Relaxed structures from a DFT study of the Σ85 (760)[001] symmetric tilt grain boundary in fcc Ir

They can include metastable forms and reference structures, such as a clean host or a free molecule. Learned potentials proposed many of the starting structures, and made any amorphous part.

One form of the boundary (Ir142), relaxed in r2SCAN:
142
Lattice="3.845 0 0 1.9225 17.7245 0 0 0 29.9631" pbc="T T T"
Ir 4.806 12.98 0.157
Ir 2.884 0.685 0.333
Ir 4.806 15.694 0.281
Ir 2.884 3.388 0.404
Ir 2.884 6.101 0.596
Ir 2.884 8.82 0.998
Ir 2.884 11.525 1.391
Ir 2.884 14.234 1.597
Ir 0.961 1.936 1.72
Ir 2.884 16.943 1.671
Ir 0.961 4.651 1.837
Ir 0.961 7.358 2.064
Ir 4.806 10.073 2.588
Ir 4.806 12.771 2.89
Ir 4.806 15.486 3.011
Ir 2.884 0.481 3.053
Ir 2.884 3.188 3.106
Ir 2.884 5.92 3.267
Ir 2.884 8.65 3.761
Ir 2.884 11.309 4.166
Ir 0.961 1.743 4.428
Ir 2.884 14.015 4.353
Ir 2.884 16.75 4.403
Ir 0.961 4.451 4.505
Ir 0.961 7.116 4.653
Ir 4.806 9.791 5.295
Ir 4.806 12.553 5.7
Ir 2.884 0.333 5.77
Ir 2.884 3.036 5.793
Ir 4.806 15.317 5.756
Ir 2.884 5.767 5.887
Ir 2.884 8.694 6.878
Ir 0.961 1.65 7.133
Ir 0.961 4.341 7.148
Ir 2.884 11.193 7.062
Ir 2.884 13.905 7.121
Ir 2.884 16.664 7.129
Ir 0.961 7.044 7.206
Ir 2.884 0.291 8.492
Ir 2.884 2.988 8.484
Ir 2.884 5.677 8.453
Ir 4.806 12.477 8.513
Ir 4.806 15.267 8.495
Ir 4.806 9.54 8.801
Ir 0.961 6.99 9.695
Ir 0.961 1.664 9.84
Ir 0.961 4.351 9.8
Ir 2.884 13.923 9.883
Ir 2.884 16.674 9.855
Ir 2.884 11.167 10.015
Ir 2.884 8.557 10.491
Ir 2.884 5.802 11.051
Ir 2.884 0.384 11.211
Ir 2.884 3.085 11.176
Ir 4.806 15.38 11.237
Ir 4.806 12.644 11.323
Ir 4.806 9.967 11.661
Ir 0.961 7.261 12.231
Ir 0.961 1.823 12.55
Ir 0.961 4.538 12.456
Ir 2.884 14.112 12.648
Ir 2.884 16.83 12.587
Ir 2.884 11.418 12.86
Ir 2.884 8.728 13.275
Ir 2.884 6.001 13.686
Ir 2.884 0.567 13.93
Ir 2.884 3.273 13.867
Ir 4.806 15.576 13.977
Ir 4.806 12.872 14.108
Ir 4.806 10.179 14.376
Ir 0.961 7.449 14.878
Ir 0.961 4.744 15.139
Ir 0.961 2.03 15.263
Ir 2.884 17.04 15.314
Ir 2.884 14.336 15.385
Ir 2.884 11.623 15.578
Ir 2.884 8.904 15.98
Ir 2.884 6.199 16.373
Ir 2.884 3.491 16.579
Ir 2.884 0.781 16.653
Ir 4.806 15.789 16.702
Ir 4.806 13.074 16.819
Ir 4.806 10.367 17.046
Ir 0.961 7.652 17.569
Ir 0.961 4.953 17.872
Ir 0.961 2.238 17.992
Ir 2.884 17.243 18.034
Ir 2.884 14.536 18.088
Ir 2.884 11.805 18.249
Ir 2.884 9.074 18.743
Ir 2.884 6.415 19.148
Ir 2.884 3.709 19.335
Ir 2.884 0.975 19.385
Ir 4.806 15.982 19.41
Ir 4.806 13.274 19.486
Ir 4.806 10.609 19.635
Ir 0.961 7.934 20.277
Ir 0.961 2.408 20.738
Ir 0.961 5.171 20.682
Ir 2.884 14.688 20.774
Ir 2.884 17.392 20.751
Ir 2.884 11.958 20.869
Ir 2.884 9.031 21.859
Ir 2.884 6.531 22.044
Ir 2.884 1.06 22.11
Ir 2.884 3.819 22.102
Ir 4.806 13.384 22.13
Ir 4.806 16.074 22.115
Ir 4.806 10.68 22.188
Ir 2.884 12.048 23.435
Ir 0.961 2.457 23.476
Ir 0.961 5.248 23.495
Ir 2.884 14.737 23.466
Ir 2.884 17.434 23.473
Ir 0.961 8.185 23.782
Ir 4.806 10.734 24.676
Ir 2.884 1.05 24.836
Ir 4.806 13.374 24.782
Ir 4.806 16.061 24.821
Ir 2.884 3.801 24.864
Ir 2.884 6.558 24.997
Ir 2.884 9.167 25.473
Ir 2.884 11.923 26.033
Ir 0.961 2.345 26.218
Ir 2.884 14.64 26.158
Ir 2.884 17.341 26.192
Ir 0.961 5.08 26.304
Ir 0.961 7.757 26.643
Ir 4.806 10.463 27.213
Ir 4.806 13.187 27.438
Ir 4.806 15.902 27.531
Ir 2.884 0.895 27.568
Ir 2.884 3.612 27.63
Ir 2.884 6.306 27.841
Ir 2.884 8.997 28.256
Ir 2.884 11.724 28.667
Ir 2.884 14.451 28.849
Ir 2.884 17.157 28.911
Ir 0.961 2.149 28.958
Ir 0.961 4.853 29.09
Ir 0.961 7.546 29.357
Ir 4.806 10.276 29.859

One form of the boundary (Ir144), relaxed in r2SCAN:
144
Lattice="3.845 0 0 1.9225 17.7245 0 0 0 30.3897" pbc="T T T"
Ir 4.806 12.962 0.136
Ir 4.806 15.65 0.282
Ir 2.884 0.615 0.362
Ir 2.884 3.312 0.451
Ir 2.884 6.024 0.636
Ir 2.884 8.759 0.948
Ir 2.884 11.502 1.365
Ir 2.884 14.195 1.602
Ir 2.884 16.882 1.713
Ir 0.961 1.856 1.772
Ir 0.961 4.556 1.872
Ir 0.961 7.3 2.092
Ir 4.806 10.062 2.551
Ir 4.806 12.744 2.888
Ir 2.884 0.403 3.124
Ir 4.806 15.415 3.07
Ir 2.884 3.108 3.172
Ir 2.884 5.819 3.295
Ir 2.884 8.556 3.529
Ir 2.884 11.277 4.076
Ir 2.884 13.95 4.432
Ir 0.961 1.676 4.511
Ir 2.884 16.681 4.488
Ir 0.961 4.37 4.559
Ir 0.961 7.096 4.69
Ir 4.806 9.916 5.362
Ir 4.806 12.479 5.783
Ir 2.884 0.26 5.876
Ir 2.884 2.961 5.89
Ir 2.884 5.645 5.928
Ir 4.806 15.238 5.862
Ir 2.884 8.31 6.034
Ir 0.961 1.598 7.251
Ir 0.961 4.285 7.251
Ir 0.961 6.961 7.251
Ir 2.884 10.825 7.251
Ir 2.884 13.815 7.251
Ir 2.884 16.583 7.251
Ir 2.884 8.31 8.467
Ir 2.884 0.26 8.625
Ir 2.884 2.961 8.611
Ir 2.884 5.645 8.573
Ir 4.806 15.238 8.639
Ir 4.806 12.479 8.719
Ir 4.806 9.916 9.139
Ir 0.961 7.096 9.811
Ir 0.961 4.37 9.942
Ir 0.961 1.676 9.99
Ir 2.884 16.681 10.013
Ir 2.884 13.95 10.069
Ir 2.884 11.277 10.425
Ir 2.884 8.556 10.972
Ir 2.884 5.819 11.207
Ir 2.884 3.108 11.329
Ir 2.884 0.403 11.377
Ir 4.806 15.415 11.432
Ir 4.806 12.744 11.614
Ir 4.806 10.062 11.95
Ir 0.961 7.3 12.41
Ir 0.961 4.556 12.629
Ir 0.961 1.856 12.729
Ir 2.884 16.882 12.788
Ir 2.884 14.195 12.899
Ir 2.884 11.502 13.136
Ir 2.884 8.759 13.553
Ir 2.884 6.024 13.865
Ir 2.884 0.615 14.14
Ir 2.884 3.312 14.05
Ir 4.806 15.65 14.219
Ir 4.806 12.962 14.365
Ir 4.806 10.243 14.635
Ir 0.961 7.482 15.061
Ir 0.961 4.763 15.331
Ir 0.961 2.074 15.477
Ir 2.884 14.412 15.646
Ir 2.884 17.109 15.557
Ir 2.884 11.701 15.831
Ir 2.884 8.966 16.143
Ir 2.884 6.222 16.56
Ir 2.884 3.53 16.797
Ir 2.884 0.843 16.908
Ir 4.806 15.869 16.967
Ir 4.806 13.169 17.067
Ir 4.806 10.424 17.286
Ir 0.961 7.662 17.746
Ir 0.961 4.981 18.082
Ir 0.961 2.309 18.265
Ir 2.884 17.322 18.319
Ir 2.884 14.616 18.367
Ir 2.884 11.905 18.489
Ir 2.884 9.169 18.724
Ir 2.884 6.447 19.271
Ir 2.884 3.775 19.627
Ir 2.884 1.043 19.683
Ir 4.806 16.049 19.706
Ir 4.806 13.355 19.754
Ir 4.806 10.629 19.885
Ir 0.961 7.809 20.557
Ir 0.961 5.246 20.977
Ir 0.961 2.486 21.057
Ir 2.884 12.08 21.123
Ir 2.884 14.764 21.085
Ir 2.884 17.464 21.071
Ir 2.884 9.415 21.229
Ir 2.884 1.142 22.446
Ir 2.884 3.909 22.446
Ir 2.884 6.899 22.446
Ir 4.806 10.763 22.446
Ir 4.806 13.44 22.446
Ir 4.806 16.127 22.446
Ir 2.884 9.415 23.662
Ir 0.961 2.486 23.834
Ir 2.884 12.08 23.768
Ir 2.884 14.764 23.806
Ir 2.884 17.464 23.82
Ir 0.961 5.246 23.914
Ir 0.961 7.809 24.334
Ir 4.806 10.629 25.006
Ir 4.806 13.355 25.137
Ir 2.884 1.043 25.208
Ir 4.806 16.049 25.185
Ir 2.884 3.775 25.264
Ir 2.884 6.447 25.62
Ir 2.884 9.169 26.167
Ir 2.884 11.905 26.402
Ir 2.884 14.616 26.524
Ir 0.961 2.309 26.626
Ir 2.884 17.322 26.572
Ir 0.961 4.981 26.809
Ir 0.961 7.662 27.145
Ir 4.806 10.424 27.605
Ir 4.806 13.169 27.824
Ir 4.806 15.869 27.924
Ir 2.884 0.843 27.983
Ir 2.884 3.53 28.094
Ir 2.884 6.222 28.331
Ir 2.884 8.966 28.748
Ir 2.884 11.701 29.06
Ir 2.884 14.412 29.245
Ir 2.884 17.109 29.334
Ir 0.961 2.074 29.414
Ir 0.961 4.763 29.56
Ir 0.961 7.482 29.83
Ir 4.806 10.243 30.256

One form of the boundary (Ir138), relaxed in r2SCAN:
138
Lattice="3.845 0 0 1.9225 17.7245 0 0 0 29.3123" pbc="T T T"
Ir 4.806 16.996 0.006
Ir 2.884 2.023 0.092
Ir 2.884 4.753 0.249
Ir 2.884 7.446 0.609
Ir 2.884 10.108 0.938
Ir 2.884 12.791 1.179
Ir 2.884 15.52 1.305
Ir 0.961 0.535 1.367
Ir 0.961 3.289 1.485
Ir 0.961 6.012 1.794
Ir 0.961 8.678 2.169
Ir 4.806 11.342 2.469
Ir 4.806 14.053 2.61
Ir 2.884 1.812 2.743
Ir 4.806 16.794 2.674
Ir 2.884 4.557 2.903
Ir 2.884 7.242 3.376
Ir 2.884 9.878 3.772
Ir 2.884 12.592 3.927
Ir 0.961 0.345 4.028
Ir 2.884 15.337 3.996
Ir 0.961 3.095 4.111
Ir 0.961 5.806 4.543
Ir 0.961 8.412 5.083
Ir 4.806 11.142 5.275
Ir 4.806 13.893 5.332
Ir 2.884 1.634 5.375
Ir 4.806 16.639 5.351
Ir 2.884 4.301 5.46
Ir 2.884 6.909 6.247
Ir 0.961 0.263 6.691
Ir 0.961 2.962 6.692
Ir 2.884 9.656 6.662
Ir 2.884 12.465 6.688
Ir 2.884 15.256 6.694
Ir 2.884 4.401 7.903
Ir 0.961 8.176 7.95
Ir 2.884 1.647 8.015
Ir 4.806 13.866 8.049
Ir 4.806 16.638 8.033
Ir 4.806 11.063 8.073
Ir 0.961 5.762 8.985
Ir 0.961 3.098 9.265
Ir 0.961 0.329 9.351
Ir 2.884 12.551 9.435
Ir 2.884 15.312 9.388
Ir 2.884 9.813 9.594
Ir 2.884 7.246 10.035
Ir 2.884 4.559 10.475
Ir 2.884 1.798 10.637
Ir 4.806 16.772 10.705
Ir 4.806 14.017 10.766
Ir 4.806 11.28 10.889
Ir 0.961 8.655 11.27
Ir 0.961 6.003 11.632
Ir 0.961 3.274 11.895
Ir 0.961 0.515 12.003
Ir 2.884 15.484 12.074
Ir 2.884 12.744 12.188
Ir 2.884 10.082 12.474
Ir 2.884 7.427 12.828
Ir 2.884 4.735 13.139
Ir 2.884 1.992 13.291
Ir 4.806 16.969 13.369
Ir 4.806 14.222 13.473
Ir 4.806 11.518 13.719
Ir 0.961 8.854 14.035
Ir 0.961 6.181 14.352
Ir 0.961 3.472 14.563
Ir 0.961 0.729 14.662
Ir 2.884 15.702 14.748
Ir 2.884 12.971 14.905
Ir 2.884 10.278 15.265
Ir 2.884 7.617 15.594
Ir 2.884 4.933 15.835
Ir 2.884 2.205 15.961
Ir 4.806 17.189 16.024
Ir 4.806 14.435 16.141
Ir 4.806 11.713 16.451
Ir 4.806 9.047 16.825
Ir 0.961 6.383 17.125
Ir 0.961 0.931 17.33
Ir 0.961 3.672 17.266
Ir 2.884 15.913 17.399
Ir 2.884 13.168 17.559
Ir 2.884 10.483 18.032
Ir 2.884 7.846 18.429
Ir 2.884 5.132 18.583
Ir 2.884 2.388 18.653
Ir 4.806 17.38 18.684
Ir 4.806 14.63 18.768
Ir 4.806 11.918 19.199
Ir 4.806 9.313 19.74
Ir 0.961 6.582 19.931
Ir 0.961 1.086 20.008
Ir 0.961 3.832 19.989
Ir 2.884 16.09 20.032
Ir 2.884 13.424 20.116
Ir 2.884 10.815 20.903
Ir 2.884 5.259 21.345
Ir 2.884 8.069 21.318
Ir 4.806 14.763 21.349
Ir 4.806 17.461 21.347
Ir 2.884 2.469 21.351
Ir 4.806 9.548 22.606
Ir 2.884 13.324 22.56
Ir 0.961 1.086 22.689
Ir 0.961 3.859 22.705
Ir 0.961 6.661 22.729
Ir 2.884 16.077 22.671
Ir 4.806 11.962 23.641
Ir 4.806 14.626 23.921
Ir 2.884 2.413 24.044
Ir 4.806 17.396 24.007
Ir 2.884 5.174 24.092
Ir 2.884 7.912 24.25
Ir 2.884 10.479 24.691
Ir 2.884 13.166 25.132
Ir 2.884 15.926 25.293
Ir 0.961 0.952 25.361
Ir 0.961 3.707 25.422
Ir 0.961 6.445 25.545
Ir 4.806 9.07 25.926
Ir 4.806 11.722 26.288
Ir 4.806 14.45 26.552
Ir 2.884 2.241 26.73
Ir 4.806 17.21 26.659
Ir 2.884 4.98 26.844
Ir 2.884 7.642 27.13
Ir 2.884 10.297 27.484
Ir 2.884 12.989 27.795
Ir 2.884 15.732 27.947
Ir 0.961 0.755 28.025
Ir 0.961 3.502 28.129
Ir 0.961 6.207 28.375
Ir 4.806 8.87 28.691
Ir 4.806 11.543 29.008
Ir 4.806 14.253 29.22

The cleaved cell (Ir142), relaxed in r2SCAN:
142
Lattice="3.845 0 0 1.9225 17.7245 0 0 0 42.9631" pbc="T T F"
Ir 0.962 6.721 6.874
Ir 0.962 4.08 7.082
Ir 0.962 1.396 7.267
Ir 2.884 16.4 7.448
Ir 2.884 13.686 7.624
Ir 2.884 10.952 7.828
Ir 2.884 8.218 7.985
Ir 2.884 5.511 8.12
Ir 2.884 2.808 8.371
Ir 2.884 0.123 8.529
Ir 4.807 15.132 8.697
Ir 4.807 12.403 8.887
Ir 4.807 9.696 9.101
Ir 0.962 7.002 9.428
Ir 0.962 4.283 9.682
Ir 0.962 1.585 9.87
Ir 2.884 16.602 10.04
Ir 2.884 13.888 10.214
Ir 2.884 11.181 10.425
Ir 2.884 8.474 10.67
Ir 2.884 5.761 10.903
Ir 2.884 3.048 11.135
Ir 2.884 0.337 11.315
Ir 4.807 15.347 11.475
Ir 4.807 12.623 11.661
Ir 4.807 9.896 11.866
Ir 0.962 7.191 12.125
Ir 0.962 4.49 12.355
Ir 0.962 1.787 12.543
Ir 2.884 16.799 12.708
Ir 2.884 14.08 12.873
Ir 2.884 11.356 13.08
Ir 2.884 8.638 13.353
Ir 2.884 5.941 13.611
Ir 2.884 3.247 13.839
Ir 2.884 0.547 14.011
Ir 4.807 15.56 14.157
Ir 4.807 12.836 14.334
Ir 4.807 10.103 14.554
Ir 0.962 7.391 14.868
Ir 0.962 4.702 15.119
Ir 0.962 2.011 15.3
Ir 2.884 17.026 15.448
Ir 2.884 14.304 15.587
Ir 2.884 11.564 15.775
Ir 2.884 8.836 16.069
Ir 2.884 6.138 16.348
Ir 2.884 3.455 16.574
Ir 2.884 0.76 16.726
Ir 4.807 15.766 16.845
Ir 4.807 13.033 16.999
Ir 4.807 10.295 17.216
Ir 0.962 7.576 17.602
Ir 0.962 4.903 17.889
Ir 0.962 2.221 18.055
Ir 2.884 17.239 18.164
Ir 2.884 14.521 18.261
Ir 2.884 11.768 18.426
Ir 2.884 9.027 18.774
Ir 2.884 6.348 19.135
Ir 2.884 3.675 19.37
Ir 2.884 0.973 19.485
Ir 4.807 15.975 19.551
Ir 4.807 13.241 19.654
Ir 4.807 10.489 19.846
Ir 0.962 7.79 20.344
Ir 0.962 5.139 20.7
Ir 0.962 2.423 20.81
Ir 2.884 14.7 20.918
Ir 2.884 17.414 20.869
Ir 2.884 11.954 21.03
Ir 2.884 9.226 21.51
Ir 2.884 6.615 22.025
Ir 2.884 1.129 22.23
Ir 2.884 3.874 22.185
Ir 4.807 13.421 22.289
Ir 4.807 16.129 22.252
Ir 4.807 10.75 22.386
Ir 0.962 8.122 23.207
Ir 0.962 2.55 23.576
Ir 0.962 5.353 23.566
Ir 2.884 12.106 23.599
Ir 2.884 14.79 23.596
Ir 2.884 17.501 23.589
Ir 4.807 10.692 24.81
Ir 2.884 1.15 24.943
Ir 4.807 13.412 24.922
Ir 4.807 16.129 24.936
Ir 2.884 3.921 24.957
Ir 2.884 6.798 24.966
Ir 2.884 9.299 25.836
Ir 2.884 11.968 26.176
Ir 2.884 14.716 26.284
Ir 2.884 17.431 26.321
Ir 0.962 2.446 26.353
Ir 0.962 5.192 26.457
Ir 0.962 7.795 26.838
Ir 4.807 10.492 27.356
Ir 4.807 13.257 27.55
Ir 4.807 15.992 27.633
Ir 2.884 1.003 27.682
Ir 2.884 3.731 27.754
Ir 2.884 6.375 28.052
Ir 2.884 9.051 28.476
Ir 2.884 11.79 28.789
Ir 2.884 14.536 28.947
Ir 2.884 17.261 29.022
Ir 0.962 2.252 29.105
Ir 0.962 4.926 29.304
Ir 0.962 7.595 29.609
Ir 4.807 10.314 30.009
Ir 4.807 13.051 30.231
Ir 2.884 0.776 30.45
Ir 4.807 15.78 30.355
Ir 2.884 3.474 30.589
Ir 2.884 6.159 30.819
Ir 2.884 8.855 31.154
Ir 2.884 11.587 31.43
Ir 2.884 14.326 31.608
Ir 2.884 17.051 31.715
Ir 0.962 2.034 31.832
Ir 0.962 4.733 32.036
Ir 0.962 7.427 32.296
Ir 4.807 10.135 32.634
Ir 4.807 12.863 32.874
Ir 4.807 15.59 33.015
Ir 2.884 0.576 33.128
Ir 2.884 3.268 33.275
Ir 2.884 5.97 33.524
Ir 2.884 8.657 33.919
Ir 2.884 11.368 34.188
Ir 2.884 14.111 34.385
Ir 2.884 16.837 34.504
Ir 0.962 1.797 34.607
Ir 0.962 4.489 34.831
Ir 0.962 7.174 34.987
Ir 4.807 9.897 35.215
Ir 4.807 12.656 35.451
Ir 4.807 15.395 35.605
Ir 2.884 0.401 35.736
Ir 2.884 3.069 35.881
Ir 2.884 5.694 36.089

The cleaved cell (Ir142), relaxed in r2SCAN:
142
Lattice="3.845 0 0 1.9225 17.7245 0 0 0 42.9631" pbc="T T F"
Ir 2.884 5.308 6.599
Ir 2.884 2.65 6.781
Ir 4.807 17.704 6.971
Ir 4.807 15.056 7.154
Ir 0.962 6.745 7.75
Ir 0.962 4.087 7.807
Ir 0.962 1.418 8.086
Ir 2.884 16.436 8.203
Ir 2.884 13.737 8.481
Ir 2.884 10.998 8.757
Ir 2.884 8.253 8.894
Ir 2.884 5.562 9.153
Ir 2.884 2.848 9.392
Ir 2.884 0.161 9.572
Ir 4.807 15.159 9.724
Ir 4.807 12.442 9.808
Ir 4.807 9.758 10.042
Ir 0.962 7.069 10.375
Ir 0.962 4.335 10.617
Ir 0.962 1.619 10.833
Ir 2.884 16.616 10.989
Ir 2.884 13.892 11.168
Ir 2.884 11.192 11.367
Ir 2.884 8.494 11.564
Ir 2.884 5.788 11.826
Ir 2.884 3.072 12.056
Ir 2.884 0.366 12.235
Ir 4.807 15.372 12.405
Ir 4.807 12.653 12.576
Ir 4.807 9.931 12.806
Ir 0.962 7.219 13.083
Ir 0.962 4.523 13.317
Ir 0.962 1.824 13.526
Ir 2.884 16.84 13.682
Ir 2.884 14.126 13.839
Ir 2.884 11.402 14.027
Ir 2.884 8.68 14.272
Ir 2.884 5.978 14.575
Ir 2.884 3.279 14.799
Ir 2.884 0.579 14.969
Ir 4.807 15.591 15.121
Ir 4.807 12.862 15.264
Ir 4.807 10.129 15.489
Ir 0.962 7.42 15.798
Ir 0.962 4.727 16.046
Ir 0.962 2.038 16.247
Ir 2.884 17.056 16.39
Ir 2.884 14.334 16.527
Ir 2.884 11.6 16.719
Ir 2.884 8.867 16.994
Ir 2.884 6.166 17.314
Ir 2.884 3.49 17.554
Ir 2.884 0.8 17.702
Ir 4.807 15.805 17.817
Ir 4.807 13.072 17.938
Ir 4.807 10.333 18.147
Ir 0.962 7.614 18.519
Ir 0.962 4.939 18.822
Ir 0.962 2.264 19.024
Ir 2.884 17.274 19.117
Ir 2.884 14.545 19.207
Ir 2.884 11.791 19.37
Ir 2.884 9.055 19.675
Ir 2.884 6.379 20.063
Ir 2.884 3.73 20.346
Ir 2.884 1.005 20.433
Ir 4.807 15.999 20.499
Ir 4.807 13.268 20.595
Ir 4.807 10.502 20.791
Ir 0.962 7.81 21.278
Ir 0.962 5.208 21.702
Ir 0.962 2.464 21.796
Ir 2.884 17.451 21.832
Ir 2.884 14.734 21.873
Ir 2.884 11.982 21.98
Ir 2.884 9.302 22.32
Ir 2.884 6.769 23.065
Ir 2.884 1.154 23.173
Ir 2.884 3.925 23.153
Ir 4.807 13.423 23.224
Ir 4.807 16.138 23.199
Ir 4.807 10.705 23.335
Ir 0.962 2.553 24.534
Ir 0.962 5.366 24.531
Ir 2.884 12.118 24.544
Ir 2.884 14.799 24.542
Ir 2.884 17.508 24.54
Ir 0.962 8.133 24.92
Ir 4.807 10.762 25.757
Ir 2.884 1.129 25.921
Ir 4.807 13.43 25.864
Ir 4.807 16.132 25.907
Ir 2.884 3.877 25.964
Ir 2.884 6.622 26.14
Ir 2.884 9.235 26.628
Ir 2.884 11.959 27.126
Ir 2.884 14.706 27.231
Ir 0.962 2.434 27.299
Ir 2.884 17.421 27.263
Ir 0.962 5.149 27.403
Ir 0.962 7.801 27.782
Ir 4.807 10.503 28.291
Ir 4.807 13.257 28.491
Ir 2.884 0.978 28.647
Ir 4.807 15.981 28.604
Ir 2.884 3.676 28.754
Ir 2.884 6.347 28.978
Ir 2.884 9.026 29.357
Ir 2.884 11.769 29.742
Ir 2.884 14.513 29.915
Ir 2.884 17.224 30.01
Ir 0.962 2.209 30.101
Ir 0.962 4.904 30.26
Ir 0.962 7.589 30.55
Ir 4.807 10.308 30.932
Ir 4.807 13.038 31.158
Ir 4.807 15.767 31.306
Ir 2.884 0.768 31.369
Ir 2.884 3.464 31.495
Ir 2.884 6.145 31.715
Ir 2.884 8.843 32.032
Ir 2.884 11.591 32.383
Ir 2.884 14.343 32.567
Ir 2.884 17.056 32.679
Ir 0.962 2.02 32.792
Ir 0.962 4.702 32.961
Ir 0.962 7.38 33.228
Ir 4.807 10.08 33.55
Ir 4.807 12.851 33.828
Ir 4.807 15.561 34.082
Ir 2.884 0.547 34.173
Ir 2.884 3.254 34.295
Ir 2.884 5.935 34.517
Ir 2.884 8.607 34.788
Ir 2.884 11.327 35.128
Ir 2.884 14.073 35.239
Ir 2.884 16.852 35.288
Ir 0.962 1.831 35.4
Ir 0.962 4.492 35.571
Ir 0.962 7.168 35.837
Ir 4.807 9.864 36.127
Ir 4.807 12.526 36.365

The cleaved cell (Ir142, net moment 2.6 μB), relaxed in r2SCAN under constraints:
142
Lattice="3.845 0 0 1.9225 17.7245 0 0 0 42.9631" pbc="T T F"
Ir 0.961 6.746 6.929
Ir 0.961 4.117 7.147
Ir 0.961 1.446 7.315
Ir 2.884 16.451 7.459
Ir 2.884 13.723 7.611
Ir 2.884 10.968 7.828
Ir 2.884 8.238 8.024
Ir 2.884 5.541 8.196
Ir 2.884 2.848 8.434
Ir 2.884 0.167 8.561
Ir 4.806 15.171 8.692
Ir 4.806 12.432 8.872
Ir 4.806 9.719 9.118
Ir 0.961 7.029 9.484
Ir 0.961 4.321 9.752
Ir 0.961 1.629 9.922
Ir 2.884 16.646 10.051
Ir 2.884 13.925 10.196
Ir 2.884 11.207 10.418
Ir 2.884 8.494 10.713
Ir 2.884 5.791 10.982
Ir 2.884 3.088 11.207
Ir 2.884 0.382 11.347
Ir 4.806 15.388 11.464
Ir 4.806 12.656 11.635
Ir 4.806 9.922 11.87
Ir 0.961 7.219 12.191
Ir 0.961 4.525 12.44
Ir 0.961 1.826 12.606
Ir 2.884 16.838 12.717
Ir 2.884 14.115 12.84
Ir 2.884 11.384 13.058
Ir 2.884 8.664 13.402
Ir 2.884 5.973 13.704
Ir 2.884 3.286 13.929
Ir 2.884 0.589 14.05
Ir 4.806 15.601 14.141
Ir 4.806 12.874 14.295
Ir 4.806 10.139 14.542
Ir 0.961 7.425 14.95
Ir 0.961 4.744 15.224
Ir 0.961 2.03 15.393
Ir 2.884 17.04 15.445
Ir 2.884 14.336 15.515
Ir 2.884 11.623 15.708
Ir 2.884 8.904 16.11
Ir 2.884 6.199 16.503
Ir 2.884 3.491 16.709
Ir 2.884 0.781 16.783
Ir 4.806 15.789 16.832
Ir 4.806 13.074 16.949
Ir 4.806 10.367 17.176
Ir 0.961 7.652 17.7
Ir 0.961 4.953 18.002
Ir 0.961 2.238 18.122
Ir 2.884 14.536 18.218
Ir 2.884 17.243 18.165
Ir 2.884 11.805 18.379
Ir 2.884 9.074 18.873
Ir 2.884 6.415 19.278
Ir 2.884 0.975 19.515
Ir 2.884 3.709 19.465
Ir 4.806 15.982 19.54
Ir 4.806 13.274 19.616
Ir 4.806 10.609 19.765
Ir 0.961 7.934 20.407
Ir 0.961 5.171 20.812
Ir 0.961 2.408 20.868
Ir 2.884 14.688 20.905
Ir 2.884 17.392 20.882
Ir 2.884 11.958 20.999
Ir 2.884 9.031 21.99
Ir 2.884 1.06 22.24
Ir 2.884 3.819 22.232
Ir 2.884 6.531 22.174
Ir 4.806 16.074 22.245
Ir 4.806 10.68 22.318
Ir 4.806 13.384 22.26
Ir 0.961 2.457 23.607
Ir 0.961 5.248 23.625
Ir 2.884 12.048 23.565
Ir 2.884 14.737 23.596
Ir 2.884 17.434 23.604
Ir 0.961 8.185 23.913
Ir 4.806 10.734 24.807
Ir 4.806 13.374 24.912
Ir 2.884 1.05 24.967
Ir 2.884 3.801 24.995
Ir 4.806 16.061 24.952
Ir 2.884 6.558 25.127
Ir 2.884 9.167 25.603
Ir 2.884 11.923 26.163
Ir 0.961 2.345 26.348
Ir 2.884 14.64 26.288
Ir 2.884 17.341 26.322
Ir 0.961 5.08 26.435
Ir 0.961 7.757 26.773
Ir 4.806 10.463 27.343
Ir 4.806 13.187 27.568
Ir 2.884 0.895 27.699
Ir 4.806 15.902 27.662
Ir 2.884 3.612 27.76
Ir 2.884 6.306 27.972
Ir 2.884 8.997 28.387
Ir 2.884 11.724 28.798
Ir 2.884 14.451 28.979
Ir 2.884 17.157 29.041
Ir 0.961 2.149 29.089
Ir 0.961 4.853 29.22
Ir 0.961 7.546 29.487
Ir 4.806 10.276 29.989
Ir 4.806 12.98 30.251
Ir 2.884 0.685 30.426
Ir 4.806 15.694 30.375
Ir 2.884 3.4 30.549
Ir 2.884 6.094 30.751
Ir 2.884 8.782 31.077
Ir 2.884 11.508 31.431
Ir 2.884 14.25 31.634
Ir 2.884 16.972 31.728
Ir 0.961 1.959 31.812
Ir 0.961 4.667 31.975
Ir 0.961 7.354 32.227
Ir 4.806 10.05 32.608
Ir 4.806 12.78 32.882
Ir 4.806 15.516 33.034
Ir 2.884 0.51 33.116
Ir 2.884 3.205 33.234
Ir 2.884 5.903 33.463
Ir 2.884 8.579 33.854
Ir 2.884 11.281 34.183
Ir 2.884 14.035 34.398
Ir 2.884 16.766 34.515
Ir 0.961 1.732 34.589
Ir 0.961 4.424 34.768
Ir 0.961 7.101 34.932
Ir 4.806 9.801 35.188
Ir 4.806 12.569 35.454
Ir 4.806 15.324 35.618
Ir 2.884 0.344 35.724
Ir 2.884 3.015 35.848
Ir 2.884 5.638 36.034
